Relaxed structures: P63/mmc Tc(0001) on P21/c La2SiO5(010)

10 cells of Tc(0001) on 1 of La2SiO5(010), with [14-50] along [001]; the film is strained by −1.7% and −3.1% in the plane and +1.7% along its normal. The learned potential PET-MAD placed the film on the substrate, for up to three pairs of terminations. DFT then relaxed up to 6 Å on each side of the interface, with the rest of the substrate held and the rest of the film rigid, and the same atoms of each slab alone.

The interface (20 La, 50 O, 10 Si and 60 Tc atoms), relaxed in r2SCAN+rVV10:
140
Lattice="7.0117 0 0 -2.962 8.7938 0 0 0 44.8" pbc="T T F"
O -0.28 3.738 6.748
O -0.182 1.078 7.535
O 1.026 7.808 7.544
La -1.102 8.633 7.592
La 0.918 5.48 7.795
Si -0.38 2.646 7.902
O -1.247 6.298 7.98
O 3.266 5.423 8.332
O 5.292 2.623 8.901
O 0.806 3.132 8.96
Si 4.555 6.111 9.05
La 5.159 0.142 9.227
O 2.796 0.94 9.349
O 4.349 7.703 9.462
La 3.096 3.392 9.741
O 4.907 5.214 10.35
O 1.329 5.254 10.386
La -0.475 3.397 11.107
O 0.948 7.767 11.244
La 1.575 0.075 11.292
O 6.346 0.999 11.269
O 1.717 2.571 11.72
Si 1.122 6.204 11.666
O 4.192 3.191 11.984
O -0.131 5.59 12.524
Si 2.915 2.626 12.828
O 2.348 6.218 12.774
O 3.111 1.05 13.237
O -2.303 7.8 13.192
La 2.444 8.693 13.178
La 4.545 5.372 13.398
O -0.83 3.582 14.138
O 2.676 3.582 14.099
La 1.04 5.372 14.839
O 6.617 1.05 15
O 1.203 7.8 15.046
La -1.062 8.693 15.059
Si -0.591 2.626 15.409
O -1.158 6.218 15.463
O 3.375 5.59 15.713
O 0.674 3.204 16.275
O 5.208 2.575 16.525
Si 4.641 6.167 16.579
La 5.111 0.101 16.929
O 2.846 0.994 16.942
O -2.568 7.744 16.988
La 3.01 3.422 17.149
O 4.879 5.212 17.85
O 1.373 5.212 17.889
La -0.496 3.422 18.59
La 1.605 0.101 18.81
O 6.352 0.994 18.796
O 0.938 7.744 18.751
O 1.702 2.575 19.214
Si 1.135 6.167 19.16
O 4.18 3.204 19.464
O -0.149 5.628 20.008
Si 2.918 2.611 20.325
O 2.343 6.212 20.274
O -2.306 7.764 20.704
La 2.457 8.71 20.688
O 3.098 1.048 20.77
La 4.536 5.356 20.879
O -0.764 3.555 21.468
O 2.703 3.588 21.586
La 0.994 5.362 22.256
O -0.252 1.065 22.437
O 1.227 7.787 22.576
La -1.085 8.611 22.651
Si -0.565 2.644 22.793
O -1.234 6.144 22.986
O 3.303 5.493 23.347
O 0.677 3.313 23.618
O 5.08 2.483 23.668
Si 4.572 6.176 24.106
La 2.96 3.186 24.32
La 5.189 0.12 24.385
O 4.338 7.745 24.429
O 2.836 0.797 24.608
O 4.947 5.347 25.469
Tc 2.601 0.438 26.624
Tc 5.555 3.853 27.065
Tc 3.526 5.684 27.108
Tc -0.887 6.492 27.089
Tc 4.161 8.296 27.104
Tc 0.551 2.143 27.159
Tc 3.055 2.975 27.242
Tc 1.102 4.737 27.162
Tc 1.522 7.381 27.214
Tc 5.06 1.266 27.252
Tc -1.377 7.996 29.144
Tc 4.027 0.07 29.229
Tc 2.065 1.785 29.198
Tc 0.069 3.574 29.219
Tc 2.587 4.481 29.242
Tc 5.094 5.345 29.166
Tc 0.594 6.199 29.242
Tc 3.118 7.113 29.236
Tc 6.585 0.924 29.253
Tc 4.606 2.723 29.28
Tc 5.063 1.244 31.532
Tc 0.556 2.129 31.525
Tc 3.064 3.004 31.525
Tc 5.58 3.894 31.549
Tc 3.582 5.644 31.542
Tc -0.927 6.533 31.509
Tc 1.593 7.407 31.511
Tc 4.099 8.28 31.526
Tc 2.547 0.369 31.593
Tc 1.075 4.769 31.567
Tc 4.065 0.075 33.683
Tc 6.573 0.954 33.683
Tc 2.07 1.834 33.683
Tc 4.578 2.713 33.683
Tc 0.075 3.592 33.683
Tc 2.584 4.472 33.683
Tc 5.092 5.351 33.683
Tc 0.589 6.231 33.683
Tc 3.098 7.11 33.683
Tc -1.406 7.989 33.683
Tc 2.547 0.367 35.916
Tc 5.055 1.246 35.916
Tc 0.552 2.126 35.916
Tc 3.061 3.005 35.916
Tc 5.569 3.884 35.916
Tc 1.066 4.764 35.916
Tc 3.574 5.643 35.916
Tc -0.929 6.523 35.916
Tc 1.58 7.402 35.916
Tc 4.088 8.281 35.916
Tc 4.066 0.075 38.07
Tc 6.574 0.954 38.07
Tc 2.071 1.834 38.07
Tc 4.58 2.713 38.07
Tc 0.077 3.592 38.07
Tc 2.585 4.472 38.07
Tc 5.093 5.351 38.07
Tc 0.59 6.231 38.07
Tc 3.099 7.11 38.07
Tc -1.404 7.989 38.07

The slab of P21/c La2SiO5(010) alone (20 La, 50 O and 10 Si atoms), relaxed in r2SCAN+rVV10:
80
Lattice="7.0117 0 0 -2.962 8.7938 0 0 0 32" pbc="T T F"
O -0.28 3.738 6.752
O -0.182 1.078 7.539
O 1.026 7.808 7.549
La -1.102 8.633 7.596
La 0.918 5.48 7.8
Si -0.38 2.646 7.907
O -1.247 6.298 7.984
O 3.266 5.423 8.336
O 5.292 2.623 8.905
O 0.806 3.132 8.964
Si 4.555 6.111 9.054
La 5.159 0.142 9.232
O 2.796 0.94 9.353
O 4.349 7.703 9.466
La 3.096 3.392 9.745
O 4.907 5.214 10.354
O 1.329 5.254 10.39
La -0.475 3.397 11.112
O 0.948 7.767 11.249
La 1.575 0.075 11.297
O 6.346 0.999 11.273
O 1.717 2.571 11.724
Si 1.122 6.204 11.67
O 4.192 3.191 11.989
O -0.131 5.59 12.528
Si 2.915 2.626 12.832
O 2.348 6.218 12.778
O 3.111 1.05 13.241
O -2.303 7.8 13.196
La 2.444 8.693 13.183
La 4.545 5.372 13.402
O -0.83 3.582 14.143
O 2.676 3.582 14.104
La 1.04 5.372 14.844
O 6.617 1.05 15.005
O 1.203 7.8 15.05
La -1.062 8.693 15.063
Si -0.591 2.626 15.414
O -1.158 6.218 15.468
O 3.375 5.59 15.718
O 0.674 3.204 16.279
O 5.208 2.575 16.529
Si 4.641 6.167 16.583
La 5.111 0.101 16.933
O 2.846 0.994 16.947
O -2.568 7.744 16.992
La 3.01 3.422 17.153
O 1.373 5.212 17.893
O 4.879 5.212 17.854
La -0.496 3.422 18.595
La 1.605 0.101 18.814
O 6.352 0.994 18.801
O 0.938 7.744 18.756
O 1.702 2.575 19.219
Si 1.135 6.167 19.165
O 4.18 3.204 19.468
O -0.144 5.599 20.009
Si 2.929 2.59 20.33
O 2.332 6.224 20.278
O -2.304 7.798 20.721
La 2.467 8.713 20.7
O 3.11 1.025 20.76
La 4.518 5.392 20.892
O 2.729 3.541 21.617
O -0.844 3.585 21.632
La 0.951 5.391 22.239
O -0.287 1.098 22.512
O 1.234 7.838 22.646
La -1.108 8.642 22.758
Si -0.499 2.686 22.934
O 3.238 5.664 23.042
O -1.243 6.169 23.102
O 0.779 3.382 23.669
O 5.299 2.499 24.003
Si 4.424 6.154 24.098
La 3.132 3.32 24.213
La 5.155 0.17 24.374
O 3.019 1.004 24.426
O 4.23 7.726 24.469
O 4.321 5.067 25.26

The strained slab of P63/mmc Tc(0001) alone (60 Tc atoms), relaxed in r2SCAN+rVV10:
60
Lattice="7.0117 0 0 -2.962 8.7938 0 0 0 24" pbc="T T F"
Tc 2.628 0.262 6.566
Tc 5.136 1.141 6.566
Tc 0.633 2.021 6.566
Tc 3.142 2.9 6.566
Tc 5.65 3.779 6.566
Tc 1.147 4.659 6.566
Tc 3.655 5.538 6.566
Tc -0.848 6.418 6.566
Tc 1.661 7.297 6.566
Tc 4.169 8.176 6.566
Tc 6.639 0.845 8.629
Tc 2.136 1.724 8.629
Tc 4.644 2.603 8.629
Tc 0.141 3.483 8.629
Tc 2.649 4.362 8.629
Tc 5.158 5.242 8.629
Tc 0.655 6.121 8.629
Tc 3.163 7 8.629
Tc -1.34 7.88 8.629
Tc 1.168 8.759 8.629
Tc 2.629 0.289 10.958
Tc 5.137 1.168 10.958
Tc 0.634 2.047 10.958
Tc 3.142 2.927 10.958
Tc 5.651 3.806 10.958
Tc 1.148 4.686 10.958
Tc 3.656 5.565 10.958
Tc -0.847 6.444 10.958
Tc 1.661 7.324 10.958
Tc 4.17 8.203 10.958
Tc 6.637 0.875 13.098
Tc 2.133 1.754 13.098
Tc 4.642 2.634 13.098
Tc 0.139 3.513 13.098
Tc 2.647 4.392 13.098
Tc 5.156 5.272 13.098
Tc 0.652 6.151 13.098
Tc 3.161 7.031 13.098
Tc -1.342 7.91 13.098
Tc 1.166 8.789 13.098
Tc 2.61 0.287 15.33
Tc 5.119 1.167 15.33
Tc 0.616 2.046 15.33
Tc 3.124 2.926 15.33
Tc 5.632 3.805 15.33
Tc 1.129 4.684 15.33
Tc 3.638 5.564 15.33
Tc -0.866 6.443 15.33
Tc 1.643 7.322 15.33
Tc 4.151 8.202 15.33
Tc 6.638 0.875 17.485
Tc 2.135 1.754 17.485
Tc 4.643 2.634 17.485
Tc 0.14 3.513 17.485
Tc 2.648 4.392 17.485
Tc 5.157 5.272 17.485
Tc 0.654 6.151 17.485
Tc 3.162 7.03 17.485
Tc -1.341 7.91 17.485
Tc 1.167 8.789 17.485
